Relaxed structures: P4/nmm HfSiS(001) on P4/nmm ZrSiS(001)

1 cell of HfSiS(001) on 1 of ZrSiS(001), with [010] along [100]; the film is strained by +0.8% and +0.8% in the plane and −0.3% along its normal. The learned potential PET-MAD placed the film on the substrate, for up to three pairs of terminations. DFT then relaxed up to 6 Å on each side of the interface, with the rest of the substrate held and the rest of the film rigid, and the same atoms of each slab alone.

The interface (4 Hf, 8 S, 8 Si and 4 Zr atoms), relaxed in r2SCAN+rVV10:
24
Lattice="3.5438 0 0 0 3.5438 0 0 0 43.2" pbc="T T F"
S 1.773 0.002 6.511
Zr 0.002 1.774 7.467
Si 3.542 0.001 9.628
Si 1.772 1.772 9.629
Zr 1.772 0 11.789
S 0 1.772 12.673
S 1.772 0 14.656
Zr 0 1.772 15.54
Si 1.772 1.772 17.716
Si 3.543 3.543 17.716
Zr 1.771 3.543 19.895
S 3.543 1.771 20.772
S 1.77 3.539 22.716
Hf 3.542 1.767 23.576
Si 1.77 1.767 25.716
Si 3.543 3.538 25.717
Hf 1.771 3.539 27.858
S 3.543 1.767 28.739
S 1.771 3.539 30.662
Hf 3.543 1.767 31.543
Si 1.768 1.769 33.664
Si 3.54 3.539 33.663
Hf 1.771 3.54 35.776
S 3.543 1.768 36.742

The strained slab of P4/nmm HfSiS(001) alone (4 Hf, 4 S and 4 Si atoms), relaxed in r2SCAN+rVV10:
12
Lattice="3.5438 0 0 0 3.5438 0 0 0 28" pbc="T T F"
S 1.775 3.538 6.924
Hf 0.003 1.766 7.894
Si 1.775 1.766 10.019
Si 0.003 3.538 10.019
Hf 1.775 3.538 12.158
S 0.003 1.766 13.039
S 1.775 3.538 14.962
Hf 0.003 1.766 15.843
Si 1.773 1.768 17.964
Si 0.001 3.538 17.963
Hf 1.775 3.539 20.076
S 0.003 1.768 21.042
